Relaxed surfaces of TaNbO4 (I41)

Miller indices refer to the conventional cell with roughly a = 9.7 Å, c = 6.0 Å. A slab's termination, or an adsorbate's site, needn't be the most stable one. Unless it was free, the lattice is the bulk crystal's, which may come from another functional.

A (110) slab (8 Nb, 32 O and 8 Ta atoms), relaxed in r2SCAN:
48
Lattice="5.9856 0 0 2.9928 6.8467 0 0 0 28.2331" pbc="T T F"
O 3.004 5.078 7.578
O 6.035 5.176 7.554
O 4.556 3.146 8.735
Nb 4.537 5.254 8.695
O 4.568 0.232 8.77
O 1.432 0.415 8.761
O 1.438 3.009 8.784
Ta 7.504 4.99 8.762
Nb 3.143 1.693 9.075
Ta 5.857 1.701 9.245
O 2.989 5.077 10.193
O 6.023 5.163 10.188
O 3.004 1.69 10.944
O 5.954 1.717 11.081
Ta 2.82 5.097 12.199
O 7.406 3.591 12.321
O 4.474 3.746 12.281
Nb 6.078 5.151 12.34
O 4.397 6.474 12.264
O 7.587 6.663 12.321
Nb 1.642 1.59 12.531
Ta 4.323 1.788 12.535
O 5.944 1.687 13.909
O 3.044 1.769 14.067
O 3.044 5.077 14.166
O 5.944 5.16 14.324
Ta 4.323 5.059 15.698
Nb 7.627 5.256 15.702
O 1.601 0.184 15.912
Nb 6.078 1.696 15.893
O 7.406 3.256 15.912
O 4.397 0.373 15.969
Ta 2.82 1.75 16.034
O 4.474 3.101 15.952
O 5.954 5.13 17.152
O 3.004 5.157 17.289
O 6.023 1.683 18.045
O 2.989 1.77 18.04
Ta 5.857 5.146 18.988
Nb 3.143 5.154 19.159
O 7.424 3.838 19.449
Nb 4.537 1.593 19.538
Ta 1.518 1.856 19.471
O 4.556 3.701 19.498
O 7.417 6.431 19.472
O 4.568 6.615 19.463
O 6.035 1.671 20.679
O 3.004 1.769 20.655

A (110) slab with OH added as an adsorbate (1 H, 8 Nb, 33 O and 8 Ta atoms), relaxed in r2SCAN with the first 36 atoms held:
50
Lattice="5.9856 0 0 2.9928 6.8467 0 0 0 28.2331" pbc="T T F"
O 3.004 5.078 6.328
O 6.035 5.176 6.304
Nb 4.537 5.254 7.445
O 4.568 0.232 7.52
O 1.432 0.415 7.511
O 1.438 3.009 7.534
O 4.556 3.146 7.485
Ta 7.504 4.99 7.512
Nb 3.143 1.693 7.825
Ta 5.857 1.701 7.995
O 2.989 5.077 8.943
O 6.023 5.163 8.938
O 3.004 1.69 9.694
O 5.954 1.717 9.831
Ta 2.82 5.097 10.949
O 4.474 3.746 11.031
O 4.397 6.474 11.014
O 7.406 3.591 11.071
Nb 6.078 5.151 11.09
O 7.587 6.663 11.071
Nb 1.642 1.59 11.281
Ta 4.323 1.788 11.285
O 5.944 1.687 12.659
O 3.044 1.769 12.817
O 3.044 5.077 12.916
O 5.944 5.16 13.074
Ta 4.323 5.059 14.448
Nb 7.627 5.256 14.452
Nb 6.078 1.696 14.643
O 1.601 0.184 14.662
O 4.397 0.373 14.719
O 4.474 3.101 14.702
O 7.406 3.256 14.662
Ta 2.82 1.75 14.784
O 5.954 5.13 15.902
O 3.004 5.157 16.039
O 5.948 1.681 16.735
O 2.905 1.791 16.766
Ta 6.09 5.134 17.717
O 7.359 6.66 18.001
O 7.361 3.616 18.098
O 4.563 3.821 18.142
Nb 2.784 5.123 18.08
O 4.578 6.461 18.127
Ta 1.316 1.554 18.163
Nb 4.32 1.859 18.258
O 5.873 1.625 19.38
O 2.851 1.759 19.377
O 2.758 5.282 19.98
H 2.976 5.934 20.649

A (110) slab (8 Nb, 32 O and 8 Ta atoms), relaxed in r2SCAN with the first 36 atoms held:
48
Lattice="5.9856 0 0 2.9928 6.8467 0 0 0 28.2331" pbc="T T F"
O 3.004 5.078 6.328
O 6.035 5.176 6.304
Nb 4.537 5.254 7.445
O 4.568 0.232 7.52
O 1.432 0.415 7.511
O 1.438 3.009 7.534
O 4.556 3.146 7.485
Ta 7.504 4.99 7.512
Nb 3.143 1.693 7.825
Ta 5.857 1.701 7.995
O 2.989 5.077 8.943
O 6.023 5.163 8.938
O 3.004 1.69 9.694
O 5.954 1.717 9.831
Ta 2.82 5.097 10.949
O 4.474 3.746 11.031
O 4.397 6.474 11.014
O 7.406 3.591 11.071
Nb 6.078 5.151 11.09
O 7.587 6.663 11.071
Nb 1.642 1.59 11.281
Ta 4.323 1.788 11.285
O 5.944 1.687 12.659
O 3.044 1.769 12.817
O 3.044 5.077 12.916
O 5.944 5.16 13.074
Ta 4.323 5.059 14.448
Nb 7.627 5.256 14.452
Nb 6.078 1.696 14.643
O 1.601 0.184 14.662
O 4.397 0.373 14.719
O 4.474 3.101 14.702
O 7.406 3.256 14.662
Ta 2.82 1.75 14.784
O 5.954 5.13 15.902
O 3.004 5.157 16.039
O 5.96 1.691 16.788
O 2.925 1.779 16.792
Ta 6.098 5.141 17.735
Nb 2.835 5.142 17.905
Ta 1.387 1.587 18.214
O 7.4 3.68 18.211
O 4.545 3.865 18.237
O 4.546 6.457 18.197
O 7.402 6.593 18.233
Nb 4.398 1.855 18.297
O 5.933 1.674 19.425
O 2.898 1.774 19.413

A (110) slab (8 Nb, 32 O and 8 Ta atoms), relaxed in HSE06+D4 with the first 36 atoms held:
48
Lattice="5.9856 0 0 2.9928 6.8467 0 0 0 28.2331" pbc="T T F"
O 3.004 5.078 6.328
O 6.035 5.176 6.304
Nb 4.537 5.254 7.445
O 4.568 0.232 7.52
O 1.432 0.415 7.511
O 1.438 3.009 7.534
O 4.556 3.146 7.485
Ta 7.504 4.99 7.512
Nb 3.143 1.693 7.825
Ta 5.857 1.701 7.995
O 2.989 5.077 8.943
O 6.023 5.163 8.938
O 3.004 1.69 9.694
O 5.954 1.717 9.831
Ta 2.82 5.097 10.949
O 4.474 3.746 11.031
O 4.397 6.474 11.014
O 7.406 3.591 11.071
Nb 6.078 5.151 11.09
O 7.587 6.663 11.071
Nb 1.642 1.59 11.281
Ta 4.323 1.788 11.285
O 5.944 1.687 12.659
O 3.044 1.769 12.817
O 3.044 5.077 12.916
O 5.944 5.16 13.074
Ta 4.323 5.059 14.448
Nb 7.627 5.256 14.452
Nb 6.078 1.696 14.643
O 1.601 0.184 14.662
O 4.397 0.373 14.719
O 4.474 3.101 14.702
O 7.406 3.256 14.662
Ta 2.82 1.75 14.784
O 5.954 5.13 15.902
O 3.004 5.157 16.039
O 6.024 1.684 16.757
O 2.98 1.77 16.768
Ta 5.854 5.148 17.733
Nb 3.155 5.155 17.891
Ta 1.487 1.859 18.183
O 4.565 3.692 18.197
O 7.438 3.842 18.171
O 7.436 6.431 18.181
O 4.575 6.619 18.172
Nb 4.503 1.598 18.256
O 6.012 1.672 19.375
O 2.986 1.762 19.356

A (110) slab with OH added as an adsorbate (1 H, 8 Nb, 33 O and 8 Ta atoms), relaxed in HSE06+D4 with the first 36 atoms held:
50
Lattice="5.9856 0 0 2.9928 6.8467 0 0 0 28.2331" pbc="T T F"
O 3.004 5.078 6.328
O 6.035 5.176 6.304
Nb 4.537 5.254 7.445
O 4.568 0.232 7.52
O 1.432 0.415 7.511
O 1.438 3.009 7.534
O 4.556 3.146 7.485
Ta 7.504 4.99 7.512
Nb 3.143 1.693 7.825
Ta 5.857 1.701 7.995
O 2.989 5.077 8.943
O 6.023 5.163 8.938
O 3.004 1.69 9.694
O 5.954 1.717 9.831
Ta 2.82 5.097 10.949
O 4.474 3.746 11.031
O 4.397 6.474 11.014
O 7.406 3.591 11.071
Nb 6.078 5.151 11.09
O 7.587 6.663 11.071
Nb 1.642 1.59 11.281
Ta 4.323 1.788 11.285
O 5.944 1.687 12.659
O 3.044 1.769 12.817
O 3.044 5.077 12.916
O 5.944 5.16 13.074
Ta 4.323 5.059 14.448
Nb 7.627 5.256 14.452
Nb 6.078 1.696 14.643
O 1.601 0.184 14.662
O 4.397 0.373 14.719
O 4.474 3.101 14.702
O 7.406 3.256 14.662
Ta 2.82 1.75 14.784
O 5.954 5.13 15.902
O 3.004 5.157 16.039
O 5.958 1.678 16.715
O 2.92 1.793 16.749
Ta 6.102 5.131 17.714
O 7.354 6.658 17.988
Ta 1.353 1.552 18.133
O 7.363 3.616 18.058
O 4.56 3.818 18.114
Nb 2.782 5.126 18.066
O 4.573 6.46 18.096
Nb 4.361 1.859 18.22
O 5.896 1.638 19.332
O 2.887 1.759 19.323
O 2.736 5.262 19.954
H 2.892 5.864 20.678
